Relaxed structures from a DFT study of SiF2I2 adsorbed on Si-terminated PtSi(011) (axes b < a < c)

They can include metastable forms and reference structures, such as a clean host or a free molecule. Learned potentials proposed many of the starting structures, and made any amorphous part.

A slab (F2I2Pt48Si49), relaxed in rev-vdW-DF2 with the first 48 atoms held:
101
Lattice="13.2958 0 0 -5.9615 11.8844 0 0 0 27.5" pbc="T T F"
Si 6.135 1.099 6
Si 12.101 1.52 6
Si 1.321 4.07 6
Si 7.286 4.491 6
Si -3.494 7.041 6
Si 2.472 7.462 6
Si 4.988 10.012 6
Si -2.342 10.433 6
Pt 3.877 0.831 6.859
Pt 8.06 2.352 6.859
Pt -0.938 3.802 6.859
Pt 3.245 5.323 6.859
Pt 7.544 6.773 6.859
Pt -1.569 8.294 6.859
Pt 2.729 9.744 6.859
Pt 6.912 11.265 6.859
Pt 10.164 0.376 7.21
Pt 1.167 1.826 7.21
Pt 5.35 3.347 7.21
Pt 9.648 4.797 7.21
Pt 0.535 6.318 7.21
Pt 4.834 7.768 7.21
Pt -4.279 9.289 7.21
Pt 0.019 10.739 7.21
Si 7.906 0.108 8.069
Si 10.422 2.658 8.069
Si 3.091 3.079 8.069
Si 5.607 5.629 8.069
Si -1.723 6.051 8.069
Si 0.793 8.601 8.069
Si 6.758 9.022 8.069
Si -4.021 11.572 8.069
Si 4.608 0.151 9.099
Si 7.124 2.701 9.099
Si -0.206 3.122 9.099
Si 2.31 5.672 9.099
Si 8.275 6.093 9.099
Si -2.505 8.643 9.099
Si 3.461 9.065 9.099
Si 5.977 11.615 9.099
Pt 0.567 0.984 9.958
Pt 4.866 2.433 9.958
Pt 9.049 3.955 9.958
Pt 0.051 5.405 9.958
Pt 4.234 6.926 9.958
Pt 8.533 8.376 9.958
Pt -0.58 9.897 9.958
Pt 3.719 11.347 9.958
Pt 6.954 0.475 10.261
Pt 11.176 1.97 10.266
Pt 2.137 3.445 10.267
Pt 6.361 4.941 10.266
Pt -2.676 6.415 10.266
Pt 1.545 7.912 10.266
Pt 5.806 9.387 10.266
Pt -3.268 10.885 10.261
Si 2.844 1.302 11.12
Si 8.944 1.641 11.121
Si -1.969 4.273 11.122
Si 4.13 4.611 11.122
Si 6.513 7.244 11.121
Si -0.687 7.583 11.121
Si 1.7 10.215 11.116
Si 7.795 10.556 11.119
Si -0.435 1.227 12.291
Si 5.532 1.649 12.287
Si 8.047 4.198 12.289
Si 0.721 4.613 12.29
Si 3.231 7.167 12.289
Si 9.2 7.586 12.291
Si -1.585 10.14 12.287
Si 4.385 10.561 12.289
Pt 10.534 0.985 13.049
Pt 5.721 3.955 13.05
Pt 0.907 6.924 13.044
Pt 5.21 8.372 13.044
Pt -3.912 9.901 13.032
Pt 0.401 11.345 13.029
Pt 1.546 2.426 13.056
Pt 10.028 5.399 13.05
Pt 3.577 0.428 13.196
Pt 7.835 1.903 13.2
Pt -1.236 3.4 13.2
Pt 3.022 4.873 13.2
Pt 7.244 6.369 13.2
Pt -1.794 7.845 13.201
Pt 2.431 9.343 13.198
Pt 6.687 10.818 13.202
Si 0.153 9.083 14.148
Si 1.296 0.167 14.167
Si 3.817 2.722 14.173
Si 9.776 3.143 14.165
Si -0.998 5.69 14.17
Si 4.963 6.114 14.165
Si 7.473 8.661 14.157
Si 2.663 11.634 14.167
I -3.462 8.273 17.018
I -1.078 11.542 17.019
F -0.221 8.415 17.69
Si -1.491 9.34 17.957
F -1.648 9.46 19.536

A slab (F2I2Pt48Si49), relaxed in rev-vdW-DF2 with the first 48 atoms held:
101
Lattice="13.2958 0 0 -5.9615 11.8844 0 0 0 27.5" pbc="T T F"
Si 6.135 1.099 6
Si 12.101 1.52 6
Si 1.321 4.07 6
Si 7.286 4.491 6
Si -3.494 7.041 6
Si 2.472 7.462 6
Si 4.988 10.012 6
Si -2.342 10.433 6
Pt 3.877 0.831 6.859
Pt 8.06 2.352 6.859
Pt -0.938 3.802 6.859
Pt 3.245 5.323 6.859
Pt 7.544 6.773 6.859
Pt -1.569 8.294 6.859
Pt 2.729 9.744 6.859
Pt 6.912 11.265 6.859
Pt 10.164 0.376 7.21
Pt 1.167 1.826 7.21
Pt 5.35 3.347 7.21
Pt 9.648 4.797 7.21
Pt 0.535 6.318 7.21
Pt 4.834 7.768 7.21
Pt -4.279 9.289 7.21
Pt 0.019 10.739 7.21
Si 7.906 0.108 8.069
Si 10.422 2.658 8.069
Si 3.091 3.079 8.069
Si 5.607 5.629 8.069
Si -1.723 6.051 8.069
Si 0.793 8.601 8.069
Si 6.758 9.022 8.069
Si -4.021 11.572 8.069
Si 4.608 0.151 9.099
Si 7.124 2.701 9.099
Si -0.206 3.122 9.099
Si 2.31 5.672 9.099
Si 8.275 6.093 9.099
Si -2.505 8.643 9.099
Si 3.461 9.065 9.099
Si 5.977 11.615 9.099
Pt 0.567 0.984 9.958
Pt 4.866 2.433 9.958
Pt 9.049 3.955 9.958
Pt 0.051 5.405 9.958
Pt 4.234 6.926 9.958
Pt 8.533 8.376 9.958
Pt -0.58 9.897 9.958
Pt 3.719 11.347 9.958
Pt 6.953 0.473 10.267
Pt 11.176 1.972 10.26
Pt 2.138 3.444 10.267
Pt 6.361 4.942 10.266
Pt -2.676 6.417 10.266
Pt 1.546 7.912 10.267
Pt 5.807 9.388 10.262
Pt -3.267 10.883 10.266
Si 2.844 1.301 11.121
Si 8.942 1.643 11.117
Si -1.971 4.274 11.12
Si 4.129 4.612 11.121
Si 6.513 7.244 11.12
Si -0.685 7.582 11.122
Si 1.697 10.215 11.12
Si 7.798 10.555 11.117
Si -0.437 1.226 12.287
Si 5.532 1.645 12.289
Si 8.046 4.198 12.291
Si 0.718 4.616 12.29
Si 3.229 7.166 12.29
Si 9.201 7.588 12.289
Si -1.583 10.138 12.29
Si 4.383 10.556 12.288
Pt 10.53 0.984 13.027
Pt 5.72 3.954 13.048
Pt 10.026 5.4 13.048
Pt 5.213 8.368 13.031
Pt -3.908 9.897 13.049
Pt 0.396 11.342 13.047
Pt 1.541 2.428 13.05
Pt 0.905 6.925 13.053
Pt 3.575 0.428 13.199
Pt 7.836 1.905 13.199
Pt -1.241 3.399 13.199
Pt 3.02 4.873 13.2
Pt 7.243 6.371 13.202
Pt -1.793 7.844 13.2
Pt 2.427 9.34 13.198
Pt 6.687 10.813 13.193
Si 1.293 0.169 14.164
Si 3.813 2.719 14.164
Si 9.774 3.144 14.171
Si -1.001 5.688 14.165
Si 4.964 6.11 14.168
Si 7.481 8.661 14.16
Si 0.147 9.085 14.169
Si 2.663 11.635 14.161
I 11.282 0.822 17.048
I 4.369 8.752 17.128
F 7.356 10.133 17.41
Si 5.877 10.496 17.884
F 5.9 10.519 19.474

A slab (F2I2Pt48Si49), relaxed in rev-vdW-DF2 with the first 48 atoms held:
101
Lattice="13.2958 0 0 -5.9615 11.8844 0 0 0 27.5" pbc="T T F"
Si 6.135 1.099 6
Si 12.101 1.52 6
Si 1.321 4.07 6
Si 7.286 4.491 6
Si -3.494 7.041 6
Si 2.472 7.462 6
Si 4.988 10.012 6
Si -2.342 10.433 6
Pt 3.877 0.831 6.859
Pt 8.06 2.352 6.859
Pt -0.938 3.802 6.859
Pt 3.245 5.323 6.859
Pt 7.544 6.773 6.859
Pt -1.569 8.294 6.859
Pt 2.729 9.744 6.859
Pt 6.912 11.265 6.859
Pt 10.164 0.376 7.21
Pt 1.167 1.826 7.21
Pt 5.35 3.347 7.21
Pt 9.648 4.797 7.21
Pt 0.535 6.318 7.21
Pt 4.834 7.768 7.21
Pt -4.279 9.289 7.21
Pt 0.019 10.739 7.21
Si 7.906 0.108 8.069
Si 10.422 2.658 8.069
Si 3.091 3.079 8.069
Si 5.607 5.629 8.069
Si -1.723 6.051 8.069
Si 0.793 8.601 8.069
Si 6.758 9.022 8.069
Si -4.021 11.572 8.069
Si 4.608 0.151 9.099
Si 7.124 2.701 9.099
Si -0.206 3.122 9.099
Si 2.31 5.672 9.099
Si 8.275 6.093 9.099
Si -2.505 8.643 9.099
Si 3.461 9.065 9.099
Si 5.977 11.615 9.099
Pt 0.567 0.984 9.958
Pt 4.866 2.433 9.958
Pt 9.049 3.955 9.958
Pt 0.051 5.405 9.958
Pt 4.234 6.926 9.958
Pt 8.533 8.376 9.958
Pt -0.58 9.897 9.958
Pt 3.719 11.347 9.958
Pt 6.953 0.475 10.262
Pt 11.175 1.97 10.267
Pt 2.139 3.445 10.267
Pt 6.362 4.94 10.265
Pt -2.676 6.415 10.265
Pt 1.546 7.914 10.265
Pt 5.807 9.387 10.266
Pt -3.269 10.884 10.267
Si 2.844 1.303 11.123
Si 8.944 1.641 11.121
Si -1.97 4.273 11.122
Si 4.131 4.611 11.121
Si 6.511 7.243 11.121
Si -0.687 7.583 11.117
Si 1.704 10.216 11.11
Si 7.795 10.554 11.123
Si -0.438 1.228 12.29
Si 5.53 1.651 12.287
Si 8.045 4.198 12.29
Si 0.717 4.615 12.29
Si 3.234 7.165 12.29
Si 9.198 7.589 12.29
Si -1.594 10.143 12.284
Si 4.387 10.561 12.289
Pt 10.532 0.984 13.05
Pt 10.027 5.401 13.049
Pt 0.904 6.925 13.038
Pt 5.214 8.375 13.044
Pt 0.395 11.344 13.026
Pt 1.543 2.428 13.051
Pt 5.72 3.956 13.053
Pt -3.913 9.899 13.053
Pt 3.575 0.431 13.204
Pt 7.834 1.902 13.199
Pt -1.238 3.401 13.201
Pt 3.019 4.871 13.197
Pt 7.244 6.37 13.2
Pt -1.797 7.846 13.198
Pt 2.43 9.343 13.189
Pt 6.687 10.819 13.203
Si 0.144 9.091 14.126
Si 1.293 0.174 14.167
Si 3.815 2.723 14.17
Si 9.775 3.143 14.164
Si -1.001 5.694 14.172
Si 4.965 6.114 14.169
Si 7.476 8.661 14.166
Si 2.659 11.632 14.169
I 2.992 7.558 16.945
I 0.448 10.707 17.436
F -0.265 7.485 17.504
Si 0.959 8.388 17.981
F 1.049 8.243 19.563

A slab (F2I2Pt48Si49), relaxed in rev-vdW-DF2 with the first 48 atoms held:
101
Lattice="13.2958 0 0 -5.9615 11.8844 0 0 0 27.5" pbc="T T F"
Si 6.135 1.099 6
Si 12.101 1.52 6
Si 1.321 4.07 6
Si 7.286 4.491 6
Si -3.494 7.041 6
Si 2.472 7.462 6
Si 4.988 10.012 6
Si -2.342 10.433 6
Pt 3.877 0.831 6.859
Pt 8.06 2.352 6.859
Pt -0.938 3.802 6.859
Pt 3.245 5.323 6.859
Pt 7.544 6.773 6.859
Pt -1.569 8.294 6.859
Pt 2.729 9.744 6.859
Pt 6.912 11.265 6.859
Pt 10.164 0.376 7.21
Pt 1.167 1.826 7.21
Pt 5.35 3.347 7.21
Pt 9.648 4.797 7.21
Pt 0.535 6.318 7.21
Pt 4.834 7.768 7.21
Pt -4.279 9.289 7.21
Pt 0.019 10.739 7.21
Si 7.906 0.108 8.069
Si 10.422 2.658 8.069
Si 3.091 3.079 8.069
Si 5.607 5.629 8.069
Si -1.723 6.051 8.069
Si 0.793 8.601 8.069
Si 6.758 9.022 8.069
Si -4.021 11.572 8.069
Si 4.608 0.151 9.099
Si 7.124 2.701 9.099
Si -0.206 3.122 9.099
Si 2.31 5.672 9.099
Si 8.275 6.093 9.099
Si -2.505 8.643 9.099
Si 3.461 9.065 9.099
Si 5.977 11.615 9.099
Pt 0.567 0.984 9.958
Pt 4.866 2.433 9.958
Pt 9.049 3.955 9.958
Pt 0.051 5.405 9.958
Pt 4.234 6.926 9.958
Pt 8.533 8.376 9.958
Pt -0.58 9.897 9.958
Pt 3.719 11.347 9.958
Pt 6.954 0.475 10.263
Pt 11.176 1.97 10.266
Pt 2.138 3.444 10.267
Pt 6.361 4.942 10.267
Pt -2.677 6.415 10.266
Pt 1.545 7.913 10.267
Pt 5.806 9.387 10.266
Pt -3.268 10.884 10.264
Si 2.846 1.302 11.119
Si 8.943 1.642 11.122
Si -1.97 4.274 11.12
Si 4.13 4.612 11.12
Si 6.512 7.244 11.122
Si -0.687 7.584 11.118
Si 1.7 10.216 11.117
Si 7.795 10.555 11.118
Si -0.438 1.229 12.285
Si 5.533 1.649 12.287
Si 8.048 4.201 12.29
Si 0.721 4.615 12.287
Si 3.235 7.17 12.288
Si 9.203 7.588 12.29
Si -1.584 10.142 12.289
Si 4.386 10.563 12.289
Pt 10.532 0.987 13.049
Pt 5.721 3.957 13.048
Pt 0.908 6.925 13.047
Pt 5.213 8.374 13.047
Pt -3.909 9.902 13.043
Pt 0.402 11.346 13.035
Pt 1.546 2.429 13.053
Pt 10.029 5.401 13.052
Pt 3.577 0.431 13.198
Pt 7.835 1.906 13.201
Pt -1.237 3.399 13.197
Pt 3.022 4.877 13.199
Pt 7.245 6.372 13.202
Pt -1.79 7.845 13.198
Pt 2.433 9.344 13.197
Pt 6.686 10.82 13.198
Si 0.157 9.085 14.149
Si 1.29 0.174 14.155
Si 3.816 2.728 14.167
Si 9.776 3.146 14.168
Si -0.99 5.683 14.166
Si 4.965 6.117 14.167
Si 7.48 8.666 14.16
Si 2.665 11.635 14.169
I -3.002 7.78 16.999
I -1.138 11.387 17.037
F -4.365 10.762 17.365
Si -3.01 10.06 17.825
F -3.014 10.051 19.416

A slab (F2I2Pt48Si49), relaxed in rev-vdW-DF2 with the first 48 atoms held:
101
Lattice="13.2958 0 0 -5.9615 11.8844 0 0 0 27.5" pbc="T T F"
Si 6.135 1.099 6
Si 12.101 1.52 6
Si 1.321 4.07 6
Si 7.286 4.491 6
Si -3.494 7.041 6
Si 2.472 7.462 6
Si 4.988 10.012 6
Si -2.342 10.433 6
Pt 3.877 0.831 6.859
Pt 8.06 2.352 6.859
Pt -0.938 3.802 6.859
Pt 3.245 5.323 6.859
Pt 7.544 6.773 6.859
Pt -1.569 8.294 6.859
Pt 2.729 9.744 6.859
Pt 6.912 11.265 6.859
Pt 10.164 0.376 7.21
Pt 1.167 1.826 7.21
Pt 5.35 3.347 7.21
Pt 9.648 4.797 7.21
Pt 0.535 6.318 7.21
Pt 4.834 7.768 7.21
Pt -4.279 9.289 7.21
Pt 0.019 10.739 7.21
Si 7.906 0.108 8.069
Si 10.422 2.658 8.069
Si 3.091 3.079 8.069
Si 5.607 5.629 8.069
Si -1.723 6.051 8.069
Si 0.793 8.601 8.069
Si 6.758 9.022 8.069
Si -4.021 11.572 8.069
Si 4.608 0.151 9.099
Si 7.124 2.701 9.099
Si -0.206 3.122 9.099
Si 2.31 5.672 9.099
Si 8.275 6.093 9.099
Si -2.505 8.643 9.099
Si 3.461 9.065 9.099
Si 5.977 11.615 9.099
Pt 0.567 0.984 9.958
Pt 4.866 2.433 9.958
Pt 9.049 3.955 9.958
Pt 0.051 5.405 9.958
Pt 4.234 6.926 9.958
Pt 8.533 8.376 9.958
Pt -0.58 9.897 9.958
Pt 3.719 11.347 9.958
Pt 6.953 0.473 10.267
Pt 11.174 1.97 10.267
Pt 2.139 3.445 10.265
Pt 6.362 4.941 10.267
Pt -2.677 6.418 10.262
Pt 1.547 7.913 10.263
Pt 5.806 9.387 10.267
Pt -3.268 10.884 10.267
Si 2.845 1.302 11.12
Si 8.944 1.639 11.124
Si -1.966 4.274 11.107
Si 4.13 4.611 11.122
Si 6.511 7.244 11.122
Si -0.686 7.585 11.118
Si 1.698 10.215 11.12
Si 7.797 10.553 11.123
Si -0.436 1.222 12.29
Si 5.534 1.646 12.289
Si 8.042 4.196 12.29
Si 0.722 4.612 12.286
Si 3.232 7.169 12.29
Si 9.197 7.592 12.289
Si -1.584 10.139 12.29
Si 4.385 10.56 12.289
Pt 1.549 2.425 13.044
Pt 10.024 5.402 13.024
Pt 0.906 6.926 13.04
Pt 5.211 8.373 13.049
Pt 0.397 11.342 13.048
Pt 10.531 0.983 13.058
Pt 5.719 3.955 13.051
Pt -3.911 9.9 13.051
Pt 3.578 0.427 13.199
Pt 7.836 1.906 13.203
Pt -1.24 3.392 13.181
Pt 3.022 4.873 13.201
Pt 7.242 6.371 13.2
Pt -1.793 7.847 13.198
Pt 2.428 9.341 13.2
Pt 6.688 10.818 13.202
Si -1.015 5.682 14.136
Si 1.296 0.176 14.168
Si 3.821 2.715 14.17
Si 9.785 3.152 14.174
Si 4.964 6.116 14.168
Si 7.481 8.661 14.167
Si 0.149 9.081 14.165
Si 2.666 11.632 14.162
I 1.55 4.761 16.881
I 10.827 4.769 17.476
F -0.407 7.354 17.48
Si -0.338 5.838 17.967
F -0.118 5.87 19.543
